Relaxed structures: P63/mmc TaS2(0001) on P63mc CdS(10-10)

12 cells of TaS2(0001) on 4 of CdS(10-10), with [11-20] along [0001]; the film is strained by +1.8% and −3.9% in the plane and +0.9% along its normal. The learned potential PET-MAD placed the film on the substrate, for up to three pairs of terminations. DFT then relaxed up to 6 Å on each side of the interface, with the rest of the substrate held and the rest of the film rigid, and the same atoms of each slab alone.

The interface (48 Cd, 96 S and 24 Ta atoms), relaxed in r2SCAN+rVV10:
168
Lattice="0 6.7608 0 -16.597 0 0 0 0 44.8" pbc="T T F"
S -14.522 4.019 6.836
S -10.373 4.019 6.836
S -6.224 4.019 6.836
S -2.075 4.019 6.836
Cd -14.519 6.305 7.588
Cd -10.37 6.305 7.588
Cd -6.221 6.305 7.588
Cd -2.071 6.305 7.588
Cd -12.447 3.365 8.076
Cd -8.298 3.365 8.076
Cd -4.149 3.365 8.076
Cd 0 3.365 8.076
S -16.595 0.775 8.225
S -12.446 0.775 8.225
S -8.297 0.775 8.225
S -4.147 0.775 8.225
S -12.448 4.176 10.542
S -8.298 4.176 10.542
S -4.149 4.176 10.542
S 0 4.176 10.542
Cd -12.448 6.713 10.644
Cd -8.298 6.713 10.644
Cd -4.149 6.713 10.644
Cd 0 6.713 10.644
S -14.522 0.842 11.768
S -10.373 0.842 11.768
S -6.224 0.842 11.768
S -2.075 0.842 11.768
Cd -14.522 3.383 11.768
Cd -10.373 3.383 11.768
Cd -6.224 3.383 11.768
Cd -2.075 3.383 11.768
Cd -14.522 0.003 14.164
Cd -10.373 0.003 14.164
Cd -6.224 0.003 14.164
Cd -2.075 0.003 14.164
S -14.522 4.223 14.164
S -10.373 4.223 14.164
S -6.224 4.223 14.164
S -2.075 4.223 14.164
S -12.448 0.842 15.362
S -8.299 0.842 15.362
S -4.149 0.842 15.362
S 0 0.842 15.362
Cd -12.448 3.383 15.362
Cd -8.299 3.383 15.362
Cd -4.149 3.383 15.362
Cd 0 3.383 15.362
Cd -12.448 0.003 17.757
Cd -8.299 0.003 17.757
Cd -4.149 0.003 17.757
Cd 0 0.003 17.757
S -12.448 4.223 17.757
S -8.299 4.223 17.757
S -4.149 4.223 17.757
S 0 4.223 17.757
S -14.522 0.842 18.955
S -10.373 0.842 18.955
S -6.224 0.842 18.955
S -2.075 0.842 18.955
Cd -14.522 3.383 18.955
Cd -10.373 3.383 18.955
Cd -6.224 3.383 18.955
Cd -2.075 3.383 18.955
Cd -14.522 0.003 21.351
Cd -10.373 0.003 21.351
Cd -6.224 0.003 21.351
Cd -2.075 0.003 21.351
S -14.522 4.223 21.351
S -10.373 4.223 21.351
S -6.224 4.223 21.351
S -2.075 4.223 21.351
S -12.447 0.856 22.475
S -8.298 0.859 22.503
S -4.148 0.874 22.505
S -0.002 0.865 22.484
Cd -12.446 3.387 22.523
Cd -0.007 3.4 22.545
Cd -8.293 3.396 22.552
Cd -4.15 3.42 22.6
Cd -12.446 0.006 24.86
Cd -16.577 0.06 24.884
Cd -8.323 0.069 24.917
Cd -4.154 0.071 24.911
S -12.446 4.208 24.938
S -16.591 4.255 24.955
S -8.314 4.261 24.963
S -4.152 4.272 25.038
Cd -14.527 3.107 25.765
Cd -10.371 3.118 25.808
S -14.502 0.698 26.047
S -2.063 0.845 26.019
S -6.228 0.856 26.033
S -10.409 0.703 26.086
Cd -6.257 3.331 26.074
Cd -2.05 3.318 26.061
S -12.424 0.733 28.808
S -1.365 0.714 28.836
S -15.19 2.437 28.826
S -9.67 2.438 28.826
S -4.127 2.398 28.751
S -12.423 4.105 28.786
S -6.891 4.084 28.785
S -1.387 4.089 28.764
S -15.19 5.79 28.815
S -9.681 5.782 28.811
S -4.122 5.794 28.76
S -6.922 0.718 28.856
Ta -3.276 4.088 30.349
Ta -14.271 0.716 30.379
Ta -8.775 0.703 30.374
Ta -3.269 0.725 30.362
Ta -11.565 2.421 30.383
Ta -5.942 2.382 30.363
Ta -0.483 2.392 30.355
Ta -14.263 4.121 30.388
Ta -8.767 4.123 30.378
Ta -11.563 5.798 30.376
Ta -5.949 5.809 30.352
Ta -0.467 5.809 30.35
S -6.901 0.717 31.942
S -1.378 0.713 31.943
S -15.21 2.418 31.918
S -9.661 2.415 31.927
S -4.114 2.412 31.942
S -6.89 4.097 31.89
S -1.379 4.104 31.887
S -15.213 5.798 31.933
S -9.674 5.791 31.946
S -4.115 5.781 31.93
S -12.422 0.729 31.96
S -12.419 4.107 31.956
S -16.018 0.812 34.914
S -10.486 0.812 34.914
S -4.953 0.812 34.914
S -13.252 2.502 34.914
S -7.72 2.502 34.914
S -2.187 2.502 34.914
S -16.018 4.192 34.914
S -10.486 4.192 34.914
S -4.953 4.192 34.914
S -13.252 5.883 34.914
S -7.72 5.883 34.914
S -2.187 5.883 34.914
Ta -14.153 0.81 36.47
Ta -8.621 0.81 36.47
Ta -3.089 0.81 36.47
Ta -11.387 2.5 36.47
Ta -5.855 2.5 36.47
Ta -0.323 2.5 36.47
Ta -14.153 4.19 36.47
Ta -8.621 4.19 36.47
Ta -3.089 4.19 36.47
Ta -11.387 5.88 36.47
Ta -5.855 5.88 36.47
Ta -0.323 5.88 36.47
S -16.019 0.812 38.039
S -10.487 0.812 38.039
S -4.955 0.812 38.039
S -13.253 2.503 38.039
S -7.721 2.503 38.039
S -2.188 2.503 38.039
S -16.019 4.193 38.039
S -10.487 4.193 38.039
S -4.955 4.193 38.039
S -13.253 5.883 38.039
S -7.721 5.883 38.039
S -2.188 5.883 38.039

The strained slab of P63/mmc TaS2(0001) alone (48 S and 24 Ta atoms), relaxed in r2SCAN+rVV10:
72
Lattice="0 6.7608 0 -16.597 0 0 0 0 22.4" pbc="T T F"
S -12.348 0.79 6.583
S -6.816 0.79 6.583
S -1.283 0.79 6.584
S -15.114 2.481 6.583
S -9.582 2.481 6.583
S -4.05 2.481 6.583
S -12.348 4.171 6.584
S -6.816 4.171 6.583
S -1.284 4.171 6.583
S -15.114 5.861 6.584
S -9.582 5.861 6.583
S -4.05 5.861 6.583
Ta -14.21 0.79 8.152
Ta -8.678 0.79 8.152
Ta -3.146 0.789 8.152
Ta -11.444 2.479 8.152
Ta -5.911 2.48 8.152
Ta -0.379 2.48 8.152
Ta -14.21 4.171 8.152
Ta -8.677 4.171 8.152
Ta -3.146 4.171 8.152
Ta -11.444 5.862 8.152
Ta -5.912 5.861 8.152
Ta -0.38 5.861 8.152
S -12.35 0.79 9.714
S -6.817 0.79 9.714
S -1.285 0.79 9.714
S -15.116 2.48 9.714
S -9.584 2.481 9.714
S -4.051 2.48 9.714
S -12.349 4.171 9.714
S -6.817 4.171 9.714
S -1.285 4.17 9.714
S -15.116 5.861 9.714
S -9.584 5.861 9.714
S -4.051 5.861 9.714
S -16.047 0.794 12.686
S -10.515 0.794 12.686
S -4.982 0.794 12.686
S -13.281 2.485 12.686
S -7.749 2.485 12.686
S -2.216 2.485 12.686
S -16.047 4.175 12.686
S -10.515 4.175 12.686
S -4.982 4.175 12.686
S -13.281 5.865 12.686
S -7.749 5.865 12.686
S -2.216 5.865 12.686
Ta -14.183 0.792 14.242
Ta -8.65 0.792 14.242
Ta -3.118 0.792 14.242
Ta -11.416 2.483 14.242
Ta -5.884 2.483 14.242
Ta -0.352 2.483 14.242
Ta -14.183 4.173 14.242
Ta -8.65 4.173 14.242
Ta -3.118 4.173 14.242
Ta -11.416 5.863 14.242
Ta -5.884 5.863 14.242
Ta -0.352 5.863 14.242
S -16.048 0.795 15.81
S -10.516 0.795 15.81
S -4.984 0.795 15.81
S -13.282 2.485 15.81
S -7.75 2.485 15.81
S -2.217 2.485 15.81
S -16.048 4.175 15.81
S -10.516 4.175 15.81
S -4.984 4.175 15.81
S -13.282 5.865 15.81
S -7.75 5.865 15.81
S -2.217 5.865 15.81
